Relaxed surfaces of SrCaAs4In4 (P-3m1)

Miller indices refer to the conventional cell with roughly a = 4.2 Å, c = 17.9 Å. A slab's termination, or an adsorbate's site, needn't be the most stable one. Unless it was free, the lattice is the bulk crystal's, which may come from another functional.

A (10-10) slab (12 As, 3 Ca, 12 In and 3 Sr atoms), relaxed in r2SCAN:
30
Lattice="4.2127 0 0 0 18.0006 0 0 0 27.561" pbc="T T F"
In 2.106 14.747 8.323
In 2.106 11.972 8.352
As 0 16.225 8.725
As 0 10.509 8.829
Sr 2.106 0.186 10.165
Ca 2.106 8.8 10.389
As 0 1.981 11.329
In 0 12.001 11.289
In 0 14.856 11.278
As 0 7.151 11.412
In 2.106 3.125 12.509
In 2.106 5.93 12.534
As 2.106 10.885 12.515
As 2.106 15.997 12.469
Sr 0 0 13.78
Ca 0 9 13.78
As 2.106 7.115 15.046
In 2.106 12.071 15.027
As 2.106 2.003 15.092
In 2.106 14.875 15.052
As 0 10.849 16.149
As 0 16.019 16.232
In 0 3.144 16.283
In 0 5.999 16.272
Ca 2.106 9.2 17.172
Sr 2.106 17.814 17.396
As 0 7.492 18.732
As 0 1.775 18.836
In 2.106 3.254 19.238
In 2.106 6.028 19.209

A (10-11) slab (24 As, 6 Ca, 24 In and 6 Sr atoms), relaxed in r2SCAN with the first 24 atoms held:
60
Lattice="8.4254 0 0 2.1063 18.3666 0 0 0 27.7105" pbc="T T F"
As 2.106 5.351 11.907
As 6.319 5.351 11.907
In 4.213 1.186 12.304
In 8.425 1.186 12.304
In 4.213 3.926 12.859
In 8.425 3.926 12.859
In 2.106 10.092 12.868
In 6.319 10.092 12.868
Sr 4.213 16.193 12.864
Sr 8.425 16.193 12.864
In 2.106 12.833 13.424
In 6.319 12.833 13.424
As 4.213 8.668 13.82
As 8.425 8.668 13.82
As 2.106 17.906 14.452
As 6.319 17.906 14.452
Ca 2.106 6.647 14.652
Ca 6.319 6.647 14.652
As 4.213 13.754 14.851
As 8.425 13.754 14.851
As 4.213 4.626 15.483
As 8.425 4.626 15.483
In 2.106 0.461 15.88
In 6.319 0.461 15.88
As 5.119 15.038 7.548
As 7.549 15.049 7.562
Sr 2.101 17.008 9.332
Sr 6.317 17.26 9.41
In 4.375 13.724 9.738
In 8.273 13.724 9.748
In 4.24 10.896 9.91
In 8.397 10.896 9.911
As 2.106 9.318 10.245
As 6.319 9.253 10.24
As 2.062 0.263 10.904
As 6.361 0.264 10.905
Ca 4.21 7.211 11.225
Ca 8.428 7.211 11.226
As 2.111 14.462 11.161
As 6.32 14.525 11.396
Sr 2.107 15.43 16.432
Sr 6.319 15.469 16.397
In 2.106 3.255 16.488
In 6.319 3.257 16.486
In 4.252 9.217 16.484
In 8.383 9.215 16.486
In 3.55 11.915 16.648
In 9.088 11.91 16.644
As 2.106 7.929 17.442
As 6.317 7.943 17.486
Ca 4.193 6.078 18.06
Ca 8.442 6.081 18.06
As 4.22 16.969 18.152
As 8.419 16.963 18.153
In 8.424 0.036 18.712
In 4.215 0.055 18.716
As 2.104 4.15 19.178
As 6.32 4.162 19.171
In 4.217 2.667 19.585
In 8.42 2.659 19.553

A (10-11) slab (24 As, 6 Ca, 24 In and 6 Sr atoms), relaxed in r2SCAN with the first 24 atoms held:
60
Lattice="8.4254 0 0 2.1063 18.3666 0 0 0 27.7105" pbc="T T F"
As 2.106 5.351 11.907
As 6.319 5.351 11.907
In 4.213 1.186 12.304
In 8.425 1.186 12.304
In 4.213 3.926 12.859
In 8.425 3.926 12.859
In 2.106 10.092 12.868
In 6.319 10.092 12.868
Sr 4.213 16.193 12.864
Sr 8.425 16.193 12.864
In 2.106 12.833 13.424
In 6.319 12.833 13.424
As 4.213 8.668 13.82
As 8.425 8.668 13.82
As 2.106 17.906 14.452
As 6.319 17.906 14.452
Ca 2.106 6.647 14.652
Ca 6.319 6.647 14.652
As 4.213 13.754 14.851
As 8.425 13.754 14.851
As 4.213 4.626 15.483
As 8.425 4.626 15.483
In 2.106 0.461 15.88
In 6.319 0.461 15.88
As 5.116 15.03 7.538
As 7.527 15.032 7.539
Sr 2.106 17.023 9.342
Sr 6.319 17.256 9.413
In 4.369 13.721 9.738
In 8.271 13.72 9.739
In 4.24 10.892 9.9
In 8.399 10.892 9.902
As 2.107 9.319 10.239
As 6.319 9.257 10.236
As 2.063 0.269 10.893
As 6.362 0.27 10.893
As 2.107 14.461 11.148
Ca 4.212 7.211 11.22
Ca 8.426 7.209 11.219
As 6.32 14.52 11.383
Sr 6.319 15.504 16.427
In 2.091 3.249 16.507
In 6.334 3.251 16.506
In 4.256 9.179 16.503
In 8.38 9.186 16.502
Sr 2.107 15.449 16.463
In 3.554 11.882 16.614
In 9.083 11.888 16.619
As 2.1 7.912 17.442
As 6.323 7.914 17.489
Ca 4.192 6.029 18.11
Ca 8.444 6.005 18.09
As 4.195 17.013 18.117
As 8.443 17.009 18.117
In 8.423 0.27 18.655
In 6.321 18.335 18.829
As 2.089 4.11 19.147
As 6.333 4.127 19.141
In 4.218 2.671 19.446
In 8.417 2.681 20.15

A (01-11) slab (24 As, 6 Ca, 24 In and 6 Sr atoms), relaxed in r2SCAN with the first 24 atoms held:
60
Lattice="8.4254 0 0 -2.1063 18.3666 0 0 0 27.6432" pbc="T T F"
In 0 12.75 11.831
In 4.213 12.75 11.831
As 2.106 16.894 12.232
As 6.319 16.894 12.232
As 0 8.008 12.792
As 4.213 8.008 12.792
Sr 2.106 0.725 13.027
Sr 6.319 0.725 13.027
As 2.106 11.808 13.263
As 6.319 11.808 13.263
As 0 2.922 13.823
As 4.213 2.922 13.823
In 2.106 7.066 14.224
In 6.319 7.066 14.224
In 2.106 4.326 14.779
In 6.319 4.326 14.779
Ca 0 10.27 14.815
Ca 4.213 10.27 14.815
In 2.106 16.215 14.851
In 6.319 16.215 14.851
In 2.106 13.474 15.407
In 6.319 13.474 15.407
As 0 17.619 15.807
As 4.213 17.619 15.807
In 2.106 11.523 7.879
In 6.317 14.777 8.313
In 2.111 14.396 8.478
As 0.052 16.198 8.526
As 4.162 16.207 8.529
In 6.317 12.055 8.838
Sr -2.093 18.341 9.414
Sr 2.095 18.357 9.411
As 0.031 10.916 9.727
As 4.181 10.914 9.727
As 2.106 2.09 10.12
As 6.321 2.088 10.075
In -0.043 3.331 11.09
In 4.257 3.33 11.09
In 0.658 6.052 11.119
In 3.559 6.052 11.117
Ca 2.106 9.613 11.324
Ca 6.319 9.621 11.329
In -0.002 15.528 11.253
In 4.215 15.529 11.253
As 6.319 8.747 16.239
As 2.107 8.673 16.476
Sr 0.001 1.274 16.603
Sr 4.211 1.274 16.601
As 0.027 12.527 16.801
As 4.185 12.528 16.801
As 6.319 3.523 17.444
As 2.106 3.585 17.439
In -0.026 5.136 17.756
In 4.239 5.136 17.755
In -0.155 7.947 17.895
In 4.369 7.947 17.896
Ca 2.105 11.111 18.101
Ca 6.319 11.163 18.074
As 5.127 9.249 20.103
As -0.915 9.253 20.098

A (0001) slab (8 As, 2 Ca, 8 In and 2 Sr atoms), relaxed in r2SCAN with the first 8 atoms held:
20
Lattice="4.2127 0 0 0 7.2966 0 0 0 30.6046" pbc="T T F"
As 2.106 1.216 12.538
As 0 4.864 12.538
In 0 2.432 13.745
In 2.106 6.08 13.745
In 0 2.432 16.541
In 2.106 6.08 16.541
As 2.106 1.216 17.728
As 0 4.864 17.728
In 0 5.101 7.047
In 2.106 1.175 8.301
As 0 2.633 8.729
As 2.106 6.018 8.9
Ca 2.106 3.724 10.722
Ca 0 7.213 10.724
Sr 2.106 3.696 19.734
Sr 0 7.242 19.711
As 2.106 6.002 21.725
As 0 2.608 21.905
In 2.106 1.153 22.344
In 0 5.087 23.547
